Relaxed structures: amorphous Si25Te40Se35

A learned potential made each cell by melting and quenching, and DFT then relaxed it at 0 K.

A cell of the glass, with its volume free (35 Se, 25 Si and 40 Te atoms), relaxed in r2SCAN+rVV10:
100
Lattice="15.118 0 0 0 15.118 0 0 0 15.118" pbc="T T T"
Si 9.232 1.651 0.353
Se 7.527 0.216 0.936
Si 8.857 13.47 1.005
Si 9.331 7.512 1.074
Te 4.062 13.002 1.156
Si 11.194 0.814 1.321
Te 5.565 6.424 1.322
Te 10.898 9.47 1.304
Te 8.475 3.734 1.541
Te 10.706 5.409 1.476
Te 2.609 8.615 1.482
Si 13.979 1.283 1.757
Se 0.463 10.063 1.877
Te 4.075 1.526 2.033
Se 0.428 2.894 2.101
Se 7.832 11.715 2.073
Se 10.83 13.796 2.1
Te 0.27 14.317 2.063
Si 1.709 1.127 2.812
Te 7.543 7.834 2.832
Si 5.868 12.534 2.937
Se 12.196 1.87 3.082
Te 13.592 7.027 3.409
Si 14.919 9.159 3.868
Te 10.176 9.582 3.967
Se 2.578 4.531 4.218
Te 4.901 10.602 4.182
Se 6.037 14.5 4.156
Te 2.676 12.307 4.326
Si 11.592 7.614 4.813
Te 6.479 3.761 4.995
Se 10.333 5.703 4.997
Se 2.02 0.854 5.082
Se 13.795 10.732 5.1
Se 1.487 8.627 5.328
Si 1.73 3.017 5.702
Se 9.036 13.273 5.745
Si 4.216 4.575 5.839
Se 9.783 2.196 6.091
Se 14.657 3.606 6.152
Se 4.516 6.812 6.202
Si 6.903 13.933 6.186
Te 13.444 1.377 6.36
Si 0.471 10.311 6.5
Te 7.595 9.071 6.573
Si 7.633 2.483 6.847
Te 1.914 12.299 6.941
Se 11.971 8.102 7.02
Si 10.536 6.336 7.177
Se 6.516 0.61 7.545
Se 3.151 3.393 7.485
Se 5.831 12.363 7.479
Se 9.529 12.496 7.928
Si 7.693 11.142 8.03
Si 10.249 2.928 8.224
Si 3.511 6.91 8.256
Te 8.315 6.999 8.258
Se 11.63 4.737 8.436
Se 14.768 9.845 8.598
Se 1.31 6.409 8.667
Se 3.471 9.139 8.747
Si 13.366 1.17 8.88
Se 8.115 3.415 8.918
Si 1.35 8.581 9.44
Te 5.208 5.571 9.496
Se 11.156 1.308 9.571
Te 15.093 2.846 9.645
Te 13.9 13.924 9.607
Se 2.81 14.666 9.764
Se 7.675 10.396 10.177
Te 11.015 7.581 10.687
Te 6.794 14.417 10.836
Se 13.519 6.871 10.875
Si 0.827 14.625 10.936
Se 4.256 11.433 11.179
Si 6.484 11.978 11.329
Si 3.427 13.517 11.646
Se 1.375 8.853 11.726
Te 3.846 5.564 11.881
Te 13.238 10.76 12.022
Te 0.399 1.669 12.094
Si 14.279 8.477 12.296
Te 10.801 9.626 12.545
Te 9.726 4.298 12.59
Te 6.938 4.475 12.636
Se 1.387 13.167 12.636
Te 4.923 7.959 12.73
Te 9.602 1.586 12.98
Te 5.138 14.781 13.016
Te 0.746 5.075 13.117
Te 7.08 11.327 13.681
Te 9.492 12.667 13.81
Si 6.544 6.544 14.07
Se 8.521 7.677 14.07
Te 13.488 5.114 14.494
Te 3.625 2.474 14.625
Te 13.861 7.851 14.721
Se 12.871 1.101 14.876
Te 2.656 5.084 15.114
Te 3.922 10.499 15.053

A cell of the glass, with its volume free (35 Se, 25 Si and 40 Te atoms), relaxed in r2SCAN+rVV10:
100
Lattice="14.9775 0 0 0 14.9775 0 0 0 14.9775" pbc="T T T"
Se 14.942 4.503 0.065
Se 11.672 1.875 0.501
Si 3.343 10.827 0.515
Te 0.847 11.16 0.84
Si 9.538 1.168 0.856
Se 9.483 13.849 0.917
Si 2.538 0.925 1.019
Se 11.822 11.3 0.985
Se 4.536 14.721 1.212
Te 8.426 8.297 1.42
Te 12.527 8.863 1.412
Te 8.411 4.31 1.595
Te 4.123 8.707 1.686
Se 2.842 3.066 1.776
Si 4.237 12.514 1.9
Se 0.856 14.906 2.183
Te 6.661 11.943 2.297
Si 6.404 9.432 2.534
Se 8.668 2.025 2.796
Si 11.896 11.981 3.196
Te 12.32 14.456 3.223
Te 11.605 5.69 3.394
Te 10.212 8.466 3.679
Te 5.329 4.928 3.836
Se 2.923 12.269 3.769
Te 14.142 6.592 3.866
Si 2.207 14.427 4.008
Te 13.948 10.938 4.283
Te 4.229 0.972 4.391
Te 9.826 11.317 4.443
Se 6.625 8.544 4.639
Te 2.673 5.117 4.694
Te 8.954 5.213 5.14
Se 11.542 2.322 5.259
Te 8.746 14.427 5.287
Si 11.208 0.055 5.424
Se 0.822 14.356 5.824
Te 2.623 9.11 5.89
Te 12.328 9.511 5.982
Te 5.188 10.144 5.98
Te 7.724 1.9 6.266
Te 6.417 4.963 6.399
Te 14.364 7.667 6.467
Te 3.353 2.036 6.799
Te 2.906 6.588 6.979
Se 12.28 13.794 7.046
Se 4.185 13.154 7.122
Si 12.041 2.852 7.424
Si 9.913 5.73 7.42
Si 2.524 14.715 7.358
Se 12.099 5.113 7.641
Se 9.731 7.973 7.856
Se 14.116 2.081 7.984
Te 0.139 11.679 8.057
Te 7.211 11.694 8.507
Si 12.676 0.408 8.634
Te 6.55 1.004 8.634
Se 10.789 1.674 8.937
Se 8.611 4.871 9.08
Se 6.366 7.886 9.139
Si 4.854 12.305 9.165
Se 1.678 0.117 9.423
Si 8.469 7.144 9.599
Te 14.707 9.43 9.579
Te 8.225 14.058 9.563
Se 10.816 11.011 9.723
Se 3.542 10.551 9.855
Si 0.315 13.327 9.949
Se 13.297 14.304 10.537
Te 1.492 3.692 10.616
Se 5.385 4.539 10.719
Si 12.397 9.627 10.687
Se 11.979 7.444 10.828
Te 14.65 5.818 11.01
Si 5.464 6.846 10.958
Se 3.211 7.281 10.986
Te 4.781 13.749 11.192
Si 3.317 5.067 11.574
Si 3.238 11.832 11.738
Si 10.608 11.737 11.911
Te 9.269 7.568 11.959
Te 9.397 2.746 12.178
Te 0.849 12.412 12.244
Se 13.311 2.465 12.322
Se 10.62 14.014 12.303
Se 12.468 10.69 12.727
Si 13.814 4.567 13.04
Te 6.568 7.611 13.033
Te 8.418 11.185 13.071
Se 4.09 10.446 13.374
Se 7.015 14.925 13.382
Si 11.462 3.061 13.537
Si 8.835 13.577 13.698
Se 1.976 1.394 13.817
Se 11.809 5.322 13.818
Se 3.417 5.117 13.871
Si 8.09 1.831 14.095
Si 1.993 3.538 14.668
Te 6.388 3.482 14.92
Te 14.938 8.747 14.877

A cell of the glass, with its volume free (35 Se, 25 Si and 40 Te atoms), relaxed in r2SCAN+rVV10:
100
Lattice="15.2126 0 0 0 15.2126 0 0 0 15.2126" pbc="T T T"
Si 11.071 10.755 0.009
Si 12.148 12.842 0.109
Se 8.766 10.889 0.248
Se 14.349 12.169 0.281
Se 2.555 7.813 0.523
Si 11.54 8.032 0.474
Te 4.258 12.712 0.478
Se 13.099 6.398 0.811
Si 4.707 7.044 0.8
Te 8.975 14.542 0.784
Se 9.499 7.149 1.036
Se 6.12 8.88 1.064
Te 8.794 2.021 1.337
Se 12.003 9.774 1.868
Te 11.248 13.783 2.24
Se 4.701 5.901 2.774
Se 5.91 15.064 2.799
Se 2.8 2.298 2.861
Te 12.404 2.231 3.246
Si 7.597 1.288 3.467
Te 3.678 9.93 3.525
Se 0.062 14.897 3.617
Si 4.56 1.299 3.949
Te 7.89 11.608 3.914
Te 9.405 4.515 4.003
Te 0.585 11.034 3.974
Te 2.917 7.337 4.092
Si 1.642 1.132 4.439
Te 6.22 2.992 4.723
Se 12.969 6.116 4.656
Si 11.768 4.158 4.752
Te 7.08 7.898 4.819
Te 13.247 11.889 4.831
Te 9.39 0.232 4.937
Si 13.955 1.088 4.874
Se 10.695 8.783 4.909
Si 8.685 9.729 5.42
Se 3.385 0.126 5.523
Se 0.331 2.491 5.72
Te 4.444 11.19 5.877
Te 0.719 9.103 5.963
Te 7.78 13.47 5.959
Te 8.432 5.985 6.219
Se 12.811 0.088 6.6
Te 12.271 9.295 6.812
Si 13.938 13.314 6.797
Se 12.139 3.591 6.944
Si 13.124 5.683 6.908
Se 1.021 13.471 6.904
Te 0.403 5.922 7.229
Si 2.784 9.895 7.261
Te 3.791 7.649 7.837
Te 8.543 10.577 7.79
Se 6.396 0.776 7.89
Te 2.827 2.829 8.198
Te 11.82 7.123 8.505
Se 12.958 12.42 8.682
Te 4.987 4.415 8.929
Te 8.097 8.048 8.856
Si 1.425 12.884 9.078
Se 8.602 3.573 9.274
Se 2.408 10.821 9.326
Si 6.553 2.543 9.357
Te 0.916 4.352 9.485
Te 5.541 8.474 9.813
Si 7.196 15.039 9.827
Se 9.508 15.077 9.887
Te 6.307 12.724 10.121
Si 14.586 13.119 10.102
Se 2.806 14.258 10.304
Se 14.424 0.159 10.537
Se 11.901 2.729 10.473
Si 9.724 2.04 10.558
Se 6.314 1.343 11.314
Si 1.266 0.195 11.563
Te 2.419 2.438 11.811
Se 14.545 11.729 11.913
Te 0.416 8.16 12.438
Se 3.618 6.001 12.535
Si 11.335 3.388 12.594
Te 15.118 5.475 12.718
Te 4.215 9.752 12.731
Te 7.349 12.545 12.656
Se 9.363 2.274 12.824
Se 11.12 5.673 12.762
Te 7.898 8.149 12.757
Te 7.448 5.481 13.248
Si 2.704 7.899 13.454
Si 14.343 13.331 13.539
Se 12.246 14.256 13.516
Se 11.617 9.134 13.672
Te 2.65 11.804 13.689
Se 0.906 14.759 13.752
Si 12.991 5.305 14.019
Te 5.857 14.325 14.131
Se 12.913 3.003 14.202
Si 5.131 5.573 14.192
Te 2.427 2.614 14.594
Te 5.089 3.124 14.941
Si 8.13 8.668 15.205

A cell of the glass, with its volume free (35 Se, 25 Si and 40 Te atoms), relaxed in r2SCAN+rVV10:
100
Lattice="15.1363 0 0 0 15.1363 0 0 0 15.1363" pbc="T T T"
Te 7.777 4.539 0.069
Si 3.405 12.497 0.097
Se 4.813 1.225 0.286
Te 14.757 5.252 0.276
Se 1.788 14.05 0.658
Te 7.058 8.74 0.943
Se 10.811 9.871 0.916
Se 14.092 8.575 1.145
Si 8.826 0.677 1.171
Si 2.94 0.701 1.474
Se 1.255 2.248 1.722
Se 4.884 11.917 1.742
Se 10.917 15.042 1.69
Si 8.455 2.926 1.863
Si 3.372 10.184 1.897
Te 8.302 6.587 1.964
Te 4.537 7.948 1.988
Se 7.34 14.513 2.325
Si 5.718 0.992 2.379
Si 12.41 9.338 2.487
Te 15.023 12.146 2.608
Te 10.628 3.672 2.944
Se 6.647 2.855 3.338
Se 3.883 0.31 3.54
Si 11.329 1.28 3.496
Se 13.047 11.085 3.796
Te 13.719 0.607 3.922
Te 2.001 6.965 3.894
Te 11.322 7.586 3.95
Te 1.809 10.549 3.866
Te 13.467 5.803 4.323
Te 9.405 12.492 4.294
Te 2.904 4.449 4.578
Te 7.376 10.777 4.743
Se 10.108 0.943 5.381
Te 5.801 7.535 5.508
Te 0.52 3.652 5.721
Te 6.951 0.669 6.091
Te 3.183 8.151 6.115
Te 5.265 11.962 6.172
Se 11.096 12.374 6.259
Se 14.07 8.999 6.463
Si 13.712 6.745 6.646
Te 13.632 0.399 6.683
Si 11.272 14.604 6.713
Se 7.667 4.479 6.938
Te 4.594 1.701 7.049
Si 6.418 6.296 7.634
Te 11.384 6.398 7.712
Te 0.483 5.542 7.792
Te 1.484 11.727 7.824
Te 11.824 3.662 7.892
Te 7.878 14.021 8.001
Si 6.015 3.457 8.14
Si 5.552 10.902 8.454
Se 4.659 5.228 8.644
Te 7.938 10.098 8.563
Si 13.838 9.469 8.687
Te 10.224 0.051 8.926
Se 4.244 9.078 9.036
Te 14.125 11.932 9.1
Te 7.648 7.544 9.51
Te 11.489 8.941 9.508
Se 0.941 1.876 9.616
Si 2.229 10.087 9.557
Te 4.856 12.912 9.797
Te 0.524 8.225 9.97
Te 7.039 2.166 10.055
Se 11.235 11.493 10.203
Si 12.478 3.349 10.297
Te 13.747 1.141 10.395
Te 13.512 5.4 11.28
Si 1.745 2.839 11.534
Se 1.943 5.124 11.543
Se 8.053 12.979 11.579
Se 3.956 2.313 11.744
Te 10.524 2.532 11.704
Te 7.722 4.257 11.724
Se 2.265 10.719 11.755
Si 4.338 11.67 11.914
Se 5.602 5.791 12.258
Si 11.147 10.999 12.432
Se 5.781 9.956 12.46
Si 3.849 4.432 12.625
Se 9.359 9.559 12.715
Si 7.686 11.131 12.889
Se 13.063 9.862 12.978
Se 0.568 1.993 13.292
Se 4.362 13.417 13.37
Se 11.237 13.009 13.585
Si 8.996 13.508 13.592
Si 12.874 5.094 13.731
Se 8.543 0.576 14.028
Te 11.813 2.851 14.123
Se 11.324 6.659 14.412
Si 12.329 8.7 14.82
Si 1.313 3.435 14.893
Se 3.367 4.462 14.868
Se 2.264 10.539 15.043
Se 7.821 12.114 14.954

A cell of the glass, with its volume free (35 Se, 25 Si and 40 Te atoms), relaxed in r2SCAN+rVV10:
100
Lattice="14.9823 0 0 0 14.9823 0 0 0 14.9823" pbc="T T T"
Si 0.006 2.193 0.106
Te 13.529 0.153 0.323
Si 14.256 5.013 0.267
Te 12.045 6.068 0.733
Se 3.851 5.185 0.96
Te 8.04 0.444 1.154
Te 7.822 4.753 1.329
Si 5.627 14.731 1.325
Se 1.885 13.536 1.605
Se 1.368 9.717 1.656
Se 14.954 3.591 1.924
Se 5.809 8.447 1.915
Te 5.698 12.341 2.233
Te 11.661 0.867 2.538
Si 4.66 6.561 2.58
Se 4.465 1.182 2.659
Te 11.408 4.647 2.997
Se 12.735 10.298 3.014
Si 14.825 9.37 3.326
Te 13.823 14.306 3.313
Te 9.172 10.097 3.382
Si 2.945 14.586 3.354
Te 14.648 6.902 3.868
Se 3.059 7.55 3.919
Te 5.785 5.126 4.345
Te 9.036 7.62 4.355
Te 4.193 12.729 4.497
Te 8.915 3.219 4.805
Te 11.962 6.691 4.833
Te 1.346 0.63 5.031
Se 0.611 10.737 4.996
Si 13.329 11.073 5.104
Te 7.44 11.377 5.159
Te 10.669 1.228 5.469
Si 4.135 6.5 5.682
Te 12.806 13.373 5.874
Te 13.079 2.553 6.058
Se 12.225 9.61 6.452
Te 7.414 14.183 6.745
Se 5.562 7.869 6.831
Te 3.546 0.795 6.916
Se 2.76 5.149 6.912
Te 6.091 3.202 7.546
Te 8.394 4.722 7.526
Te 8.396 10.284 7.523
Se 4.354 11.475 7.806
Se 2.065 8.852 7.999
Te 14.326 6.234 8.051
Si 4.312 9.197 8.2
Si 1.828 6.625 8.435
Si 8.242 12.584 8.521
Te 13.221 1.549 8.606
Te 10.665 7.489 8.748
Te 13.171 10.467 8.706
Te 6.644 0.91 8.923
Si 2.173 0.719 9.039
Se 10.328 13.388 9.078
Si 13.086 8.023 9.342
Te 0.82 13.56 9.265
Te 0.875 2.811 9.683
Te 9.496 2.347 9.812
Si 5.102 11.363 9.947
Te 11.877 3.737 9.98
Te 7.503 5.827 10.076
Se 5.419 9.121 10.202
Se 6.899 12.693 10.412
Se 3.684 0.385 10.77
Te 2.676 6.376 10.782
Te 3.364 3.736 10.864
Te 10.01 6.151 11.089
Si 2.369 13.574 11.256
Si 10.448 13.612 11.347
Se 13.323 7.61 11.58
Se 9.761 9.857 11.621
Se 12.137 0.13 11.747
Se 3.625 11.722 11.656
Se 13.269 11.564 11.885
Si 10.174 1.347 12.01
Si 11 11.608 12.369
Se 8.716 14.603 12.459
Si 13.914 9.531 12.675
Se 1.181 9.625 13.008
Se 1.122 13.615 13.185
Te 5.935 2.955 13.398
Se 5.898 6.872 13.361
Se 14.18 3.58 13.455
Si 9.02 9.996 13.792
Te 10.294 3.032 13.897
Se 6.767 10.422 13.93
Se 4.763 14.352 14.192
Se 0.887 6.464 14.517
Se 2.223 1.89 14.563
Se 10.427 11.614 14.595
Si 2.536 14.639 14.681
Si 5.828 5.053 14.776
Si 6.822 8.316 14.846
Se 13.124 9.181 14.778
Si 7.98 2.653 14.873
Si 0.361 8.63 14.913
Se 9.108 8.043 14.961

A cell of the glass, with its volume free (35 Se, 25 Si and 40 Te atoms), relaxed in r2SCAN+rVV10:
100
Lattice="14.9693 0 0 0 14.9693 0 0 0 14.9693" pbc="T T T"
Te 5.762 8.744 0.003
Te 3.689 6.864 0.075
Te 8.686 2.674 0.21
Te 1.532 8.823 0.551
Te 1.23 1.563 0.658
Se 11.364 8.008 0.974
Te 11.952 12.273 1.049
Te 4.698 3.453 1.059
Si 11.893 5.774 1.051
Te 4.185 13.098 1.454
Te 14.134 5.024 1.88
Te 14.078 10.278 1.945
Se 8.481 13.465 2.246
Se 12.6 1.388 2.395
Se 10.523 4.647 2.486
Te 7.179 6.391 2.462
Te 7.118 11.336 2.509
Te 3.187 10.716 2.696
Se 0.498 13.845 2.914
Si 12.48 3.562 3.104
Te 1.491 2.45 3.306
Se 6.343 2.672 3.377
Se 9.039 9.726 3.377
Si 0.933 11.647 3.359
Te 4.452 14.396 3.868
Si 2.047 0.141 4.103
Si 6.714 4.666 4.242
Si 7.679 8.093 4.24
Te 12.772 9.056 4.19
Si 11.68 0.591 4.339
Se 9.467 1.2 4.33
Te 1.832 7.648 4.257
Si 9.307 13.892 4.345
Se 11.52 13.298 4.583
Te 5.615 9.188 5.17
Se 12.401 3.793 5.391
Si 0.059 9.074 5.368
Se 4.853 5.206 5.533
Se 8.564 4.566 5.607
Se 0.599 11.297 5.585
Te 7.782 12.818 6.009
Si 8.563 6.802 6.077
Te 13.052 1.479 6.219
Te 11.062 7.185 6.498
Te 1.563 0.286 6.569
Si 5.363 7.142 6.63
Se 1.423 4.756 6.674
Si 1.83 6.995 6.682
Se 5.358 1.55 6.922
Te 4.101 12.414 7.08
Se 0.01 8.192 7.471
Si 3.874 14.885 7.584
Se 9.209 1.283 7.807
Se 7.263 7.122 7.955
Se 3.583 7.632 8.017
Si 8.775 14.015 7.979
Se 10.615 12.822 8.652
Si 1.848 4.309 8.871
Se 12.425 4.082 9.048
Si 4.956 2.223 9.077
Te 11.076 8.016 9.114
Se 0.621 2.411 9.189
Te 5.152 10.927 9.154
Se 4.048 4.29 9.486
Se 7.18 13.999 9.627
Se 3.684 0.456 9.79
Si 8.214 1.052 9.849
Te 13.53 14.878 9.871
Te 10.638 5.506 10.192
Te 1.207 12.121 10.156
Si 14.311 3.914 10.339
Se 0.765 5.723 10.335
Se 6.792 2.746 10.38
Si 11.304 13.919 10.561
Si 3.394 11.156 10.966
Se 6.111 6.863 11.476
Te 9.994 0.894 11.653
Te 6.944 10.835 11.845
Se 3.227 9.068 11.866
Te 11.735 11.875 11.955
Si 14.094 0.901 12.111
Te 9.624 8.4 12.374
Si 1.48 13.228 12.42
Se 1.351 0.543 12.472
Se 13.849 3.155 12.451
Si 5.447 8.797 12.466
Se 13.389 8.534 12.71
Te 3.926 12.785 12.863
Te 5.508 4.989 13.397
Te 8.315 4.965 13.675
Si 11.58 7.601 13.709
Se 12.761 0.202 13.832
Te 7.439 0.676 13.805
Se 11.609 5.304 13.785
Te 0.126 7.018 13.895
Si 13.045 12.889 13.866
Te 8.53 10.29 14.127
Se 0.268 12.228 14.089
Te 2.25 3.774 14.364
Te 4.795 0.895 14.895
